Relaxed crystal structures

Fe2PtH (I4mm), relaxed in r2SCAN:
{"group": "I4mm", "cell": {"a": 2.699, "c": 11.514}, "sites": [["Pt", "2a", 0, 0, 0], ["Fe", "2a", 0, 0, 0.6717], ["Fe", "2a", 0, 0, 0.3398], ["H", "2a", 0, 0, 0.1799]]}

Fe2IrBe (P42/mmc), relaxed in r2SCAN:
{"group": "P4_2/mmc", "cell": {"a": 4.016, "c": 5.798}, "sites": [["Fe", "2c", 0, 0.5, 0], ["Be", "2d", 0, 0.5, 0.5], ["Ir", "2e", 0, 0, 0.25], ["Fe", "2f", 0.5, 0.5, 0.25]]}

Fe2IrBe (P4/nmm), relaxed in r2SCAN:
{"group": "P4/nmm", "origin": 1, "cell": {"a": 4.044, "c": 5.681}, "sites": [["Ir", "2a", 0, 0, 0], ["Fe", "2b", 0, 0, 0.5], ["Fe", "2c", 0, 0.5, 0.2649], ["Be", "2c", 0, 0.5, 0.7601]]}

Fe2IrBe (F-43m), relaxed in r2SCAN:
{"group": "F-43m", "cell": {"a": 5.713}, "sites": [["Be", "4a", 0, 0, 0], ["Fe", "4b", 0.5, 0.5, 0.5], ["Ir", "4c", 0.25, 0.25, 0.25], ["Fe", "4d", 0.75, 0.75, 0.75]]}

Fe2OsAl (P42/mmc), relaxed in r2SCAN:
{"group": "P4_2/mmc", "cell": {"a": 4.116, "c": 6.105}, "sites": [["Fe", "2c", 0, 0.5, 0], ["Al", "2d", 0, 0.5, 0.5], ["Os", "2e", 0, 0, 0.25], ["Fe", "2f", 0.5, 0.5, 0.25]]}

Fe2OsAl (Pmmm), relaxed in r2SCAN:
{"group": "Pmmm", "cell": {"a": 4.142, "b": 3.996, "c": 3.118}, "sites": [["Os", "1a", 0, 0, 0], ["Fe", "1d", 0.5, 0, 0.5], ["Al", "1g", 0, 0.5, 0.5], ["Fe", "1f", 0.5, 0.5, 0]]}

Fe6Ir2GaGe3 (P-6m2), relaxed in r2SCAN:
{"group": "P-6m2", "cell": {"a": 4.208, "c": 10.399}, "sites": [["Fe", "2g", 0, 0, 0.1381], ["Fe", "2g", 0, 0, 0.3722], ["Fe", "2i", "2/3", "1/3", 0.2393], ["Ir", "1c", "1/3", "2/3", 0], ["Ir", "1d", "1/3", "2/3", 0.5], ["Ge", "1e", "2/3", "1/3", 0], ["Ga", "1f", "2/3", "1/3", 0.5], ["Ge", "2h", "1/3", "2/3", 0.2546]]}

Fe6Ir2GaGe3 (I-4m2), relaxed in r2SCAN:
{"group": "I-4m2", "cell": {"a": 4.263, "c": 16.961}, "sites": [["Ge", "2a", 0, 0, 0], ["Ge", "4e", 0, 0, 0.3268], ["Ga", "2b", 0, 0, 0.5], ["Fe", "4e", 0, 0, 0.1717], ["Fe", "2c", 0, 0.5, 0.25], ["Ir", "4f", 0, 0.5, 0.5816], ["Fe", "2d", 0, 0.5, 0.75], ["Fe", "4f", 0, 0.5, 0.0925]]}

Fe5OsAl2 (P-4m2), relaxed in r2SCAN:
{"group": "P-4m2", "cell": {"a": 4.069, "c": 6.011}, "sites": [["Os", "1a", 0, 0, 0], ["Fe", "1b", 0.5, 0.5, 0], ["Fe", "1c", 0.5, 0.5, 0.5], ["Fe", "1d", 0, 0, 0.5], ["Fe", "2g", 0, 0.5, 0.2601], ["Al", "2g", 0, 0.5, 0.7442]]}

Fe5OsAl2 (P42/mcm), relaxed in r2SCAN:
{"group": "P4_2/mcm", "cell": {"a": 5.718, "c": 6.102}, "sites": [["Os", "2b", 0, 0, 0.25], ["Fe", "2d", 0.5, 0.5, 0.25], ["Fe", "4e", 0, 0.5, 0.25], ["Fe", "4i", 0.2579, 0.2579, 0], ["Al", "4j", 0.2535, 0.2535, 0.5]]}

MnFe4IrGa2 (Pmm2), relaxed in r2SCAN:
{"group": "Pmm2", "cell": {"a": 3.861, "b": 3.566, "c": 7.525}, "sites": [["Ir", "1a", 0, 0, 0], ["Fe", "1d", 0.5, 0.5, -0.0005], ["Fe", "1a", 0, 0, 0.508], ["Fe", "1d", 0.5, 0.5, 0.5112], ["Mn", "1b", 0, 0.5, 0.2522], ["Fe", "1c", 0.5, 0, 0.7589], ["Ga", "1b", 0, 0.5, 0.7464], ["Ga", "1c", 0.5, 0, 0.2611]]}

Y3Fe7Os2 (R-3m), relaxed in r2SCAN:
{"group": "R-3m", "cell": {"a": 5.226, "c": 24.741}, "sites": [["Y", "3a", 0, 0, 0], ["Y", "6c", 0, 0, 0.142], ["Fe", "3b", 0, 0, 0.5], ["Os", "6c", 0, 0, 0.3323], ["Fe", "18h", 0.4988, 0.5012, 0.0826]]}
